Relaxed structures from a DFT study of gaseous PPhCl2; name: dichloro(phenyl)phosphine

They can include metastable forms and fragments. An ion may have rearranged or come apart. Learned potentials proposed many of the starting structures.

The neutral form of PPhCl2 (6 C, 2 Cl, 5 H and 1 P atoms, singlet), relaxed in ωB97X-D3(BJ):
14
pbc="F F F"
P 1.64 -0.92 -1.868
C 0.096 -0.928 0.526
C -0.771 -0.318 1.427
C -1.229 0.984 1.189
C -0.82 1.676 0.051
C 0.051 1.065 -0.857
C 0.511 -0.235 -0.621
H 0.458 -1.944 0.705
H -1.094 -0.857 2.322
H -1.911 1.459 1.901
H -1.178 2.692 -0.135
H 0.376 1.603 -1.754
Cl 0.706 -2.714 -2.239
Cl 3.165 -1.565 -0.649

The cation of PPhCl2 (6 C, 2 Cl, 5 H and 1 P atoms, charge +1, doublet), relaxed in ωB97X-D3(BJ):
14
pbc="F F F"
P 1.87 -1.584 -0.638
C 0.329 -0.235 1.172
C -0.632 0.707 1.514
C -1.308 1.415 0.512
C -1.029 1.191 -0.844
C -0.072 0.255 -1.21
C 0.587 -0.479 -0.197
H 0.859 -0.786 1.952
H -0.857 0.894 2.567
H -2.062 2.156 0.791
H -1.562 1.752 -1.615
H 0.15 0.081 -2.266
Cl 1.613 -2.356 -2.421
Cl 2.114 -3.011 0.683

The anion of PPhCl2 (6 C, 2 Cl, 5 H and 1 P atoms, charge -1, doublet), relaxed in ωB97X-D3(BJ):
14
pbc="F F F"
P -1.656 1.061 -1.911
C 0.488 1.111 -0.052
C 1.335 0.566 0.915
C 1.156 -0.751 1.346
C 0.126 -1.518 0.794
C -0.708 -0.975 -0.186
C -0.544 0.349 -0.622
H 0.616 2.15 -0.365
H 2.137 1.179 1.339
H 1.816 -1.178 2.109
H -0.026 -2.551 1.123
H -1.49 -1.589 -0.637
Cl -2.083 2.925 -0.516
Cl -1.168 -0.777 -3.336

The neutral form of PPhCl (6 C, 1 Cl, 5 H and 1 P atoms, doublet), relaxed in ωB97X-D3(BJ):
13
pbc="F F F"
P -0.657 2.738 -0.497
C -0.245 0.37 1.061
C 0.101 -0.977 1.147
C 0.45 -1.694 -0.002
C 0.452 -1.057 -1.247
C 0.107 0.289 -1.339
C -0.246 1.023 -0.186
H -0.516 0.924 1.962
H 0.1 -1.474 2.121
H 0.72 -2.751 0.073
H 0.723 -1.613 -2.148
H 0.11 0.785 -2.316
Cl -1.099 3.437 1.371

The cation of PPhCl (6 C, 1 Cl, 5 H and 1 P atoms, charge +1, singlet), relaxed in ωB97X-D3(BJ):
13
pbc="F F F"
P -0.635 2.66 -0.487
C -0.243 0.359 1.107
C 0.099 -0.976 1.172
C 0.445 -1.67 -0.006
C 0.448 -1.042 -1.259
C 0.105 0.298 -1.344
C -0.246 1.02 -0.158
H -0.512 0.909 2.012
H 0.105 -1.497 2.132
H 0.715 -2.728 0.061
H 0.719 -1.602 -2.157
H 0.099 0.805 -2.316
Cl -1.099 3.464 1.244

The anion of PPhCl (6 C, 1 Cl, 5 H and 1 P atoms, charge -1, singlet), relaxed in ωB97X-D3(BJ):
13
pbc="F F F"
P -0.661 2.769 -0.525
C -0.242 0.381 1.037
C 0.103 -0.968 1.136
C 0.455 -1.718 0.009
C 0.453 -1.07 -1.239
C 0.113 0.272 -1.345
C -0.25 1.056 -0.21
H -0.514 0.937 1.937
H 0.095 -1.445 2.123
H 0.723 -2.776 0.094
H 0.722 -1.627 -2.144
H 0.121 0.751 -2.332
Cl -1.117 3.438 1.46
